Relaxed surfaces of ZnAu3 (Pm-3m)

Miller indices refer to the conventional cell with roughly a = 4.0 Å. A slab's termination, or an adsorbate's site, needn't be the most stable one. Unless it was free, the lattice is the bulk crystal's, which may come from another functional.

A (111) slab with H added as an adsorbate (12 Au, 1 H and 4 Zn atoms), relaxed in RPBE with the first 8 atoms held:
17
Lattice="5.8478 0 0 2.9239 5.0644 0 0 0 21.3821" pbc="T T F"
Au 1.477 0.853 5.782
Au 4.371 0.853 5.782
Au 2.924 3.359 5.782
Zn 5.848 3.376 5.831
Zn 2.924 1.688 8.165
Au 5.848 1.676 8.257
Au 4.376 4.226 8.257
Au 7.32 4.226 8.257
Zn 0 0 10.608
Au 2.924 0.01 10.651
Au 1.471 2.527 10.651
Au 4.377 2.527 10.651
Zn 5.848 3.376 12.971
Au 1.491 0.861 13.168
Au 4.356 0.861 13.168
Au 2.924 3.342 13.168
H 0 0 13.947

A (111) slab with H added as an adsorbate (12 Au, 1 H and 4 Zn atoms), relaxed in RPBE with the first 8 atoms held:
17
Lattice="5.8478 0 0 2.9239 5.0644 0 0 0 21.3821" pbc="T T F"
Au 1.477 0.853 5.782
Au 4.371 0.853 5.782
Au 2.924 3.359 5.782
Zn 5.848 3.376 5.831
Zn 2.924 1.688 8.165
Au 5.848 1.676 8.257
Au 4.376 4.226 8.257
Au 7.32 4.226 8.257
Au 2.924 0.016 10.629
Au 1.476 2.524 10.629
Au 4.372 2.524 10.629
Zn 0 0 10.745
Zn 5.848 3.376 12.952
Au 1.407 0.812 13.195
Au 4.441 0.812 13.195
Au 2.924 3.44 13.195
H 2.924 1.688 13.9

A (111) slab with OH added as an adsorbate (12 Au, 1 H, 1 O and 4 Zn atoms), relaxed in RPBE with the first 8 atoms held:
18
Lattice="5.8478 0 0 2.9239 5.0644 0 0 0 21.3821" pbc="T T F"
Au 1.477 0.853 5.782
Au 4.371 0.853 5.782
Au 2.924 3.359 5.782
Zn 5.848 3.376 5.831
Zn 2.924 1.688 8.165
Au 5.848 1.676 8.257
Au 4.376 4.226 8.257
Au 7.32 4.226 8.257
Zn 5.854 0.043 10.627
Au 2.804 0.062 10.581
Au 4.401 2.484 10.557
Au 7.29 2.656 10.69
Au 4.433 0.725 12.903
Au 3.158 3.439 12.916
Au 1.538 0.918 13.056
Zn 5.708 3.78 13.772
O 6.468 2.452 14.91
H 7.247 2.794 15.384

A (111) slab with OH added as an adsorbate (12 Au, 1 H, 1 O and 4 Zn atoms), relaxed in RPBE with the first 8 atoms held:
18
Lattice="5.8478 0 0 2.9239 5.0644 0 0 0 21.3821" pbc="T T F"
Au 1.477 0.853 5.782
Au 4.371 0.853 5.782
Au 2.924 3.359 5.782
Zn 5.848 3.376 5.831
Zn 2.924 1.688 8.165
Au 5.848 1.676 8.257
Au 4.376 4.226 8.257
Au 7.32 4.226 8.257
Au 2.924 0.104 10.525
Au 4.405 2.612 10.639
Au 7.291 2.612 10.639
Zn 5.848 0.076 10.697
Au 1.461 0.9 12.983
Au 4.387 0.9 12.983
Au 2.924 3.501 12.975
Zn 5.848 4.561 14.603
O 5.848 3.344 15.968
H 5.848 3.78 16.837

A (111) slab (12 Au and 4 Zn atoms), relaxed in RPBE with the first 8 atoms held:
16
Lattice="5.8478 0 0 2.9239 5.0644 0 0 0 21.3821" pbc="T T F"
Au 1.477 0.853 5.782
Au 4.371 0.853 5.782
Au 2.924 3.359 5.782
Zn 5.848 3.376 5.831
Zn 2.924 1.688 8.165
Au 5.848 1.676 8.257
Au 4.376 4.226 8.257
Au 7.32 4.226 8.257
Au 2.9 0.058 10.579
Au 4.371 2.549 10.606
Au 7.309 2.574 10.619
Zn 5.838 0.027 10.663
Au 4.381 0.839 13.039
Au 1.423 0.888 13.046
Zn 5.831 3.424 12.973
Au 2.946 3.43 13.053
